Relaxed point defects in Co14Al (P42/mnm)

Each is one defect in a periodic cell, named by the atoms that it adds and removes. Nearby atoms may have rearranged, and its site needn't be the most stable one. Unless it was free, the lattice is the bulk crystal's, which may come from another functional.

One interstitial P atom (Al6Co84P, net moment 149.7 μB), relaxed in r2SCAN with the lattice free:
91
Lattice="0 0 -13.7587 8.5603 0 13.7587 0 -8.5603 13.7587" pbc="T T T"
Al 0.003 -0.003 -9.227
Co 0.596 -2.254 -8.891
Co 3.136 -0.319 -6.872
Co 0.308 -3.143 -6.807
Co 0.847 -0.813 -6.842
Co 0.585 -2.293 -4.576
Co 2.306 -0.591 -4.599
Al 0.003 -0.003 -4.562
Co 2.753 -2.682 -3.464
Co 2.031 -4.876 -2.588
Co 0.312 -3.132 -2.33
Co 4.855 -1.988 -2.319
Co 0.855 -0.871 -2.288
Co 3.124 -0.3 -2.301
Co 2.698 -2.649 -1.163
Co 1.318 -4.624 -0.466
Al 0.003 -0.003 -0.052
Co 5.075 -3.424 0.028
Co 4.587 -1.148 -0.031
Co 2.294 -0.574 0.021
Co 0.543 -2.333 0.072
Co 1.564 -6.966 1.136
P 0.003 -4.283 1.14
Co 2.686 -2.721 1.144
Co 7.001 -1.599 1.136
Co 1.953 -4.823 2.209
Al 4.283 -4.283 2.332
Co 4.854 -1.992 2.259
Co 0.861 -0.795 2.252
Co 3.138 -0.307 2.311
Co 0.344 -2.968 2.746
Co 1.637 -6.978 3.443
Co 6.929 -1.588 3.443
Co 2.728 -2.687 3.468
Co 3.985 -7.404 4.582
Co 3.415 -5.135 4.568
Co 1.153 -4.593 4.611
Co 7.412 -3.973 4.611
Co 5.151 -3.431 4.568
Co 4.581 -1.162 4.582
Co 2.297 -0.575 4.599
Co 1.604 -7.033 5.744
Co 5.797 -5.865 5.739
Co 2.769 -2.7 5.739
Co 6.962 -1.533 5.744
Al 4.283 -4.283 6.842
Co 3.695 -6.586 6.88
Co 1.993 -4.866 6.857
Co 6.573 -3.7 6.857
Co 4.871 -1.979 6.88
Co 1.561 -6.988 8.018
Co 5.858 -5.841 8.021
Co 2.708 -2.724 8.021
Co 7.005 -1.578 8.018
Co 3.472 -5.128 9.122
Co 1.143 -4.588 9.087
Co 7.423 -3.978 9.087
Co 5.093 -3.438 9.122
Co 6.26 -7.975 9.159
Co 3.966 -7.416 9.152
Co 7.98 -6.273 9.182
Co 4.6 -1.15 9.152
Co 1.585 -7.049 10.3
Co 5.813 -5.884 10.295
Co 6.981 -1.516 10.3
Co 6.535 -3.69 11.171
Co 3.711 -6.577 11.44
Co 8.253 -5.434 11.428
Co 5.442 -8.265 11.457
Co 7.711 -7.695 11.471
Al 4.283 -4.283 11.508
Co 1.599 -7.008 12.571
Co 5.868 -5.917 12.596
Co 6.967 -1.558 12.571
Co 7.248 -3.942 13.293
Co 3.978 -7.418 13.728
Co 6.272 -7.992 13.78
Co 8.023 -6.233 13.831
Co 3.49 -5.141 13.787
Co 5.88 -5.845 14.903
Co 7.705 -7.771 16.011
Co 3.712 -6.574 16.018
Co 6.613 -3.743 15.967
Co 5.428 -8.259 16.07
Co 8.222 -5.598 16.505
Co 5.838 -5.879 17.227
Co 6.269 -7.991 18.358
Co 7.97 -6.311 18.627
Co 5.43 -8.246 20.646
Co 7.718 -7.753 20.675
Co 8.258 -5.423 20.71
